Relaxed structures: Cmcm Sr2Ta2O7(010) on I4/mmm Ba2SnO4(001)

3 cells of Sr2Ta2O7(010) on 4 of Ba2SnO4(001), with [001] along [1-10]; the film is strained by +3.0% and −1.2% in the plane and −0.5% along its normal. The learned potential PET-MAD placed the film on the substrate, for up to three pairs of terminations. DFT then relaxed up to 6 Å on each side of the interface, with the rest of the substrate held and the rest of the film rigid, and the same atoms of each slab alone.

The interface (24 Ba, 132 O, 12 Sn, 24 Sr and 24 Ta atoms), relaxed in r2SCAN+rVV10:
216
Lattice="4.1438 4.1438 0 -8.2876 8.2876 0 0 0 57.6" pbc="T T F"
O -0.004 0.003 6.555
O -4.148 4.147 6.555
O -0.004 4.147 6.555
O -4.148 8.291 6.555
Ba -2.071 2.072 6.652
Ba 2.072 2.072 6.652
Ba -6.215 6.216 6.652
Ba -2.071 6.216 6.652
O -0.002 2.074 8.597
O -2.075 4.144 8.597
Sn -0.004 4.145 8.594
O 2.069 4.144 8.597
Sn 4.14 4.145 8.594
O -4.146 6.217 8.597
O -0.002 6.217 8.597
O -6.219 8.288 8.597
Sn -4.147 8.289 8.594
O -2.075 8.288 8.597
Sn -0.004 8.289 8.594
O -4.146 10.361 8.597
Ba 2.067 2.071 10.539
Ba -2.076 6.215 10.539
Ba 2.067 6.215 10.539
Ba -2.076 10.359 10.539
O -0.001 0.005 10.663
O -4.145 4.149 10.663
O -0.001 4.149 10.663
O -4.145 8.293 10.663
O -2.072 2.072 13.159
O 2.072 2.072 13.159
O -6.216 6.216 13.159
O -2.072 6.216 13.159
Ba 0 0 13.284
Ba -4.144 4.144 13.284
Ba 0 4.144 13.284
Ba -4.144 8.288 13.284
Sn -2.072 2.072 15.23
O 0 2.072 15.23
Sn 2.072 2.072 15.23
O -2.072 4.144 15.23
O 2.072 4.144 15.23
Sn -6.216 6.216 15.23
O -4.144 6.216 15.23
Sn -2.072 6.216 15.23
O 0 6.216 15.23
O -6.216 8.288 15.23
O -2.072 8.288 15.23
O -4.144 10.36 15.23
Ba 0 0 17.177
Ba -4.144 4.144 17.177
Ba 0 4.144 17.177
Ba -4.144 8.288 17.177
O -2.072 2.072 17.301
O 2.072 2.072 17.301
O -6.216 6.216 17.301
O -2.072 6.216 17.301
O 4.077 4.201 19.793
O 0.057 8.221 19.792
O -4.123 8.308 19.757
Ba 2.062 2.1 19.929
O 0.013 4.156 19.878
Ba -6.216 6.216 19.88
Ba -2.044 6.206 19.929
Ba -2.069 2.074 19.964
O -4.129 6.204 21.755
O -6.227 8.302 21.754
Sn -4.144 8.287 21.808
O -2.048 8.287 21.801
O -4.145 10.383 21.801
Sn -0.002 4.141 21.938
Sn -4.135 4.158 21.869
Sn -8.273 8.296 21.87
O 0.007 2.06 21.96
O -2.084 4.149 21.959
O 2.101 4.16 21.983
O 0.016 6.245 21.981
Ba -2.083 10.348 23.627
O -4.17 8.262 23.788
Ba 2.062 2.117 23.86
O 0.014 4.159 23.935
Ba -2.027 6.205 23.859
Ba 2.016 6.162 23.95
O -4.245 4.322 23.988
O -8.108 8.185 23.989
O -2.888 9.542 26.281
Sr -4.572 4.862 26.352
Sr -7.568 7.859 26.352
O 0.647 2.029 26.499
O 2.458 4.274 26.476
O -2.113 4.79 26.499
O 0.132 6.6 26.476
O -4.943 7.487 26.558
Ta -3.853 8.577 27.524
Sr -1.731 2.411 27.572
Ta 1.654 3.074 27.622
Ta -1.068 5.796 27.622
O -2.3 7.333 27.87
O -5.097 10.13 27.87
O 0.155 4.298 28.116
O 0.786 2.042 29.325
O 2.714 4.268 29.264
O -2.1 4.928 29.325
O 0.124 6.857 29.264
O -4.755 7.675 29.339
O -2.74 9.69 29.256
Ta -0.314 1.034 30.525
Ta -3.108 3.829 30.525
Ta -5.856 6.574 30.453
Sr -2.42 7.316 30.529
Sr -5.114 10.011 30.529
Sr 0.342 4.485 30.605
O -1.643 2.5 30.684
O -4.513 5.164 30.739
O -7.266 7.917 30.739
O 0.708 2.09 31.999
O 2.784 4.16 31.998
O -2.055 4.853 31.999
O 0.022 6.923 31.998
O -4.817 7.615 31.999
O -2.741 9.685 31.998
O 0.364 4.507 33.257
O -2.399 7.269 33.257
O -5.161 10.032 33.257
Sr -1.71 2.437 33.413
Sr -4.472 5.199 33.413
Sr -7.235 7.962 33.413
Ta 1.745 3.126 33.503
Ta -1.017 5.888 33.503
Ta -3.78 8.651 33.503
O 0.7 2.062 34.698
O 2.794 4.191 34.696
O -2.063 4.824 34.698
O 0.032 6.953 34.696
O -4.825 7.587 34.698
O -2.731 9.716 34.696
O -1.707 2.437 36.001
O -4.47 5.2 36.001
O -7.232 7.962 36.001
Ta -0.328 1.057 36.319
Ta -3.09 3.819 36.319
Ta -5.853 6.582 36.319
O 0.635 2.031 37.59
O 2.854 4.224 37.588
O -2.128 4.794 37.59
O 0.092 6.986 37.588
O -4.891 7.556 37.59
O -2.671 9.749 37.588
Sr 0.364 4.509 37.756
Sr -2.399 7.272 37.756
Sr -5.161 10.034 37.756
Sr -0.328 1.054 39.764
Sr -3.09 3.816 39.764
Sr -5.853 6.579 39.764
O -0.598 3.531 39.933
O 1.326 5.483 39.934
O -3.36 6.294 39.933
O -1.437 8.245 39.934
O -6.123 9.056 39.933
O -4.2 11.008 39.934
Ta 0.362 4.507 41.203
Ta -2.4 7.269 41.203
Ta -5.163 10.032 41.203
O 1.747 3.128 41.521
O -1.015 5.891 41.521
O -3.778 8.653 41.521
O -0.657 3.5 42.827
O 1.389 5.515 42.827
O -3.419 6.262 42.827
O -1.374 8.277 42.827
O -6.182 9.025 42.827
O -4.136 11.04 42.827
Ta -1.708 2.436 44.019
Ta -4.471 5.199 44.019
Ta -7.233 7.961 44.019
Sr 1.744 3.127 44.108
Sr -1.018 5.89 44.108
Sr -3.781 8.652 44.108
O -0.325 1.055 44.263
O -3.088 3.818 44.263
O -5.85 6.58 44.263
O -0.674 3.471 45.525
O 1.403 5.541 45.524
O -3.436 6.234 45.525
O -1.359 8.304 45.524
O -6.199 8.996 45.525
O -4.122 11.066 45.524
O 1.745 3.126 46.783
O -1.017 5.888 46.783
O -3.78 8.65 46.783
Sr -0.321 1.06 46.969
Sr -3.084 3.823 46.969
Ta 0.367 4.51 47.019
Sr -5.846 6.585 46.969
Ta -2.395 7.273 47.019
Ta -5.158 10.035 47.019
O -0.665 3.478 48.244
O 1.403 5.548 48.233
O -3.428 6.241 48.244
O -1.359 8.311 48.233
O -6.19 9.003 48.244
O -4.122 11.073 48.233
O -0.323 1.058 49.552
O -3.086 3.821 49.552
O -5.848 6.583 49.552
Ta -1.709 2.434 49.954
Ta -4.471 5.197 49.954
Ta -7.234 7.959 49.954
Sr 1.737 3.124 50.531
Sr -1.026 5.886 50.531
Sr -3.788 8.649 50.531
O 1.395 5.538 51.04
O -1.368 8.301 51.04
O -4.131 11.063 51.04
O -0.676 3.468 51.054
O -3.439 6.23 51.054
O -6.201 8.993 51.054

The strained slab of Cmcm Sr2Ta2O7(010) alone (84 O, 24 Sr and 24 Ta atoms), relaxed in r2SCAN+rVV10:
132
Lattice="4.1438 4.1438 0 -8.2876 8.2876 0 0 0 38.4" pbc="T T F"
O 2.542 3.919 6.855
O -0.223 6.684 6.856
O -2.983 9.446 6.857
O 0.478 1.86 7.092
O -2.282 4.62 7.091
O -5.046 7.384 7.09
Sr -2.005 2.137 7.438
Sr -4.765 4.902 7.442
Sr -7.528 7.664 7.441
Ta 1.564 2.944 8.066
Ta -1.198 5.706 8.066
Ta -3.961 8.468 8.066
O 0.315 4.456 8.463
O -2.452 7.214 8.464
O -5.214 9.978 8.464
O 2.847 4.223 9.681
O 0.081 6.989 9.682
O -2.68 9.749 9.682
O 0.773 2.153 9.882
O -1.987 4.913 9.882
O -4.752 7.677 9.881
Ta -0.336 1.043 10.996
Ta -3.098 3.806 10.996
Sr 0.354 4.496 11.048
Ta -5.861 6.568 10.996
Sr -2.409 7.257 11.048
Sr -5.172 10.02 11.048
O -1.717 2.425 11.223
O -4.477 5.189 11.223
O -7.24 7.951 11.223
O 0.717 2.098 12.492
O 2.794 4.168 12.491
O -2.046 4.86 12.492
O 0.031 6.93 12.491
O -4.808 7.623 12.492
O -2.732 9.693 12.491
O 0.373 4.514 13.75
O -2.39 7.277 13.75
O -5.152 10.039 13.75
Sr -1.7 2.444 13.906
Sr -4.463 5.207 13.906
Sr -7.226 7.969 13.906
Ta 1.754 3.133 13.996
Ta -1.008 5.896 13.996
Ta -3.771 8.658 13.996
O 0.709 2.069 15.191
O 2.803 4.198 15.188
O -2.054 4.832 15.191
O 0.041 6.961 15.188
O -4.816 7.594 15.191
O -2.722 9.723 15.188
O -1.698 2.445 16.494
O -4.46 5.207 16.494
O -7.223 7.97 16.494
Ta -0.319 1.064 16.812
Ta -3.081 3.827 16.812
Ta -5.844 6.589 16.812
O 0.644 2.039 18.083
O 2.864 4.231 18.081
O -2.119 4.801 18.083
O 0.101 6.994 18.081
O -4.881 7.564 18.083
O -2.661 9.756 18.081
Sr 0.373 4.517 18.249
Sr -2.39 7.279 18.249
Sr -5.152 10.042 18.249
Sr -0.319 1.061 20.257
Sr -3.081 3.823 20.257
Sr -5.844 6.586 20.257
O -0.589 3.539 20.426
O 1.335 5.49 20.427
O -3.351 6.301 20.426
O -1.428 8.252 20.427
O -6.114 9.064 20.426
O -4.19 11.015 20.427
Ta 0.371 4.514 21.696
Ta -2.391 7.277 21.696
Ta -5.154 10.039 21.696
O 1.756 3.136 22.014
O -1.006 5.898 22.014
O -3.769 8.661 22.014
O -0.648 3.507 23.32
O 1.398 5.522 23.319
O -3.41 6.27 23.32
O -1.364 8.285 23.319
O -6.173 9.032 23.32
O -4.127 11.047 23.319
Ta -1.699 2.443 24.512
Ta -4.462 5.206 24.512
Ta -7.224 7.968 24.512
Sr 1.753 3.135 24.601
Sr -1.009 5.897 24.601
Sr -3.772 8.66 24.601
O -0.316 1.063 24.756
O -3.078 3.825 24.756
O -5.841 6.588 24.756
O -0.665 3.479 26.018
O 1.412 5.549 26.017
O -3.427 6.241 26.018
O -1.35 8.311 26.017
O -6.19 9.004 26.018
O -4.113 11.074 26.017
O 1.754 3.133 27.276
O -1.008 5.895 27.276
O -3.771 8.658 27.276
Sr -0.312 1.068 27.462
Sr -3.075 3.83 27.462
Ta 0.377 4.518 27.512
Sr -5.837 6.593 27.462
Ta -2.386 7.28 27.512
Ta -5.149 10.043 27.512
O -0.656 3.486 28.737
O 1.412 5.556 28.726
O -3.418 6.248 28.737
O -1.35 8.318 28.726
O -6.181 9.011 28.737
O -4.113 11.081 28.726
O -0.314 1.066 30.045
O -3.077 3.828 30.045
O -5.839 6.591 30.045
Ta -1.699 2.442 30.447
Ta -4.462 5.204 30.447
Ta -7.224 7.967 30.447
Sr 1.746 3.131 31.023
Sr -1.017 5.894 31.023
Sr -3.779 8.656 31.023
O -0.667 3.475 31.547
O 1.404 5.546 31.533
O -3.43 6.238 31.547
O -1.359 8.308 31.533
O -6.192 9 31.547
O -4.122 11.071 31.533
